Relaxed crystal structures

Tl2CdGeS4 (I-42m), relaxed in HSE06:
{"group": "I-42m", "cell": {"a": 7.89, "c": 6.592}, "sites": [["Tl", "4c", 0, 0.5, 0], ["Cd", "2a", 0, 0, 0], ["Ge", "2b", 0, 0, 0.5], ["S", "8i", 0.1566, 0.1566, 0.2888]]}

AgCu2AsS4 (I-42m), relaxed in HSE06:
{"group": "I-42m", "cell": {"a": 5.582, "c": 10.152}, "sites": [["Ag", "2a", 0, 0, 0], ["Cu", "4d", 0, 0.5, 0.25], ["As", "2b", 0, 0, 0.5], ["S", "8i", 0.2226, 0.2226, 0.3692]]}

AgCu2AsS4 (Pmn21), relaxed in HSE06:
{"group": "Pmn2_1", "cell": {"a": 7.802, "b": 6.459, "c": 6.296}, "sites": [["Cu", "4b", 0.2486, 0.1776, 0], ["Ag", "2a", 0, 0.3492, 0.5009], ["As", "2a", 0, 0.6833, 0.9945], ["S", "2a", 0, 0.354, 0.9036], ["S", "2a", 0, 0.7143, 0.343], ["S", "4b", 0.2278, 0.8402, 0.8672]]}

Ag2HgGeS4 (Pmn21), relaxed in HSE06:
{"group": "Pmn2_1", "cell": {"a": 7.837, "b": 7.141, "c": 6.682}, "sites": [["Ag", "4b", 0.2436, 0.1688, 0], ["Hg", "2a", 0, 0.3623, 0.4858], ["Ge", "2a", 0, 0.6705, 0.9861], ["S", "2a", 0, 0.3789, 0.8709], ["S", "2a", 0, 0.6805, 0.3195], ["S", "4b", 0.2305, 0.8264, 0.8801]]}
